Relaxed structures from a DFT study of these cases:
- bulk tetragonal (P4mm) BaTiO3; stress-free
- bulk fcc Al; stress-free
- a shorted capacitor of tetragonal (P4mm) BaTiO3 (001) between Al(001) electrodes; 16 cation planes thick, ending in TiO2 below and BaO above, fcc Al strained to fit the film, abrupt single-domain model

They can include metastable forms, forms that only their symmetry keeps from distorting, and reference structures, such as a clean host or a free molecule. Many lattices were held, and may come from another functional. Learned potentials proposed many of the starting structures, and made any amorphous part.

A periodic stack of film and electrode (10 Al, 8 Ba, 24 O and 8 Ti atoms), relaxed in r2SCAN+rVV10 with its third lattice vector free:
50
Lattice="3.9652 0 0 0 3.9652 0 0 1.9826 43.4468" pbc="T T T"
Ba 0 3.965 0.047
O 0 1.983 1.961
O 1.983 3.965 1.962
Ti 1.983 1.983 2.113
O 1.983 1.983 3.964
Ba 0 3.965 4.073
O 0 1.983 6.024
O 1.983 3.965 6.024
Ti 1.983 1.983 6.134
O 1.983 1.983 8.016
Ba 0 3.965 8.087
O 0 1.983 10.059
Ti 1.983 1.983 10.116
O 1.983 3.965 10.059
O 1.983 1.983 12.066
Ba 0 3.965 12.084
O 0 1.983 14.086
Ti 1.983 1.983 14.064
O 1.983 3.965 14.086
O 1.983 1.983 16.123
Ba 0 3.965 16.073
Ti 1.983 1.983 18.024
O 0 1.983 18.125
O 1.983 3.965 18.125
Ba 0 3.965 20.084
O 1.983 1.983 20.192
Ti 1.983 1.983 22.034
O 0 1.983 22.192
O 1.983 3.965 22.193
Ba 0 3.965 24.126
O 1.983 1.983 24.294
Ti 1.983 1.983 26.101
O 0 1.983 26.296
O 1.983 3.965 26.298
Ba 0 3.965 28.143
O 1.983 1.983 28.668
Al 1.983 1.983 30.45
Al 0 3.965 31.461
Al 0 1.983 33.339
Al 1.983 3.965 33.323
Al 1.983 1.983 35.375
Al 0 3.965 35.419
Al 1.983 3.965 37.37
Al 0 1.983 37.459
Al 1.983 1.983 39.406
Al 0 3.965 39.405
O 1.983 1.983 41.289
O 0 3.965 41.284
Ti 1.983 3.965 41.517
O 1.983 3.965 43.357

A periodic stack of film and electrode (10 Al, 8 Ba, 24 O and 8 Ti atoms), relaxed in r2SCAN+rVV10 with its third lattice vector free:
50
Lattice="3.9652 0 0 0 3.9652 0 0 -1.9826 43.4732" pbc="T T T"
Ba 0 0 0.018
O 1.983 0 1.863
O 0 1.983 1.864
Ti 1.983 1.983 2.056
O 1.983 1.983 3.861
Ba 0 0 4.035
O 1.983 0 5.967
O 0 1.983 5.968
Ti 1.983 1.983 6.139
O 1.983 1.983 7.961
Ba 0 0 8.102
O 1.983 0 10.051
O 0 1.983 10.052
Ti 1.983 1.983 10.202
O 1.983 1.983 12.039
Ba 0 0 12.158
O 1.983 0 14.117
O 0 1.983 14.117
Ti 1.983 1.983 14.248
O 1.983 1.983 16.103
Ba 0 0 16.2
O 1.983 0 18.165
O 0 1.983 18.165
Ti 1.983 1.983 18.271
Ba 0 0 20.221
O 1.983 1.983 20.153
O 1.983 0 22.197
O 0 1.983 22.197
Ti 1.983 1.983 22.258
Ba 0 0 24.217
O 1.983 1.983 24.195
O 1.983 0 26.229
O 0 1.983 26.231
Ti 1.983 1.983 26.213
Ba 0 0 28.195
O 1.983 1.983 28.238
Ti 1.983 1.983 30.171
O 1.983 0 30.298
O 0 1.983 30.311
Al 1.983 0 32.196
Al 0 1.983 32.203
Al 0 0 34.168
Al 1.983 1.983 34.268
Al 0 1.983 36.216
Al 1.983 0 36.255
Al 0 0 38.292
Al 1.983 1.983 38.301
Al 0 1.983 40.171
Al 1.983 0 41.2
O 1.983 0 42.984
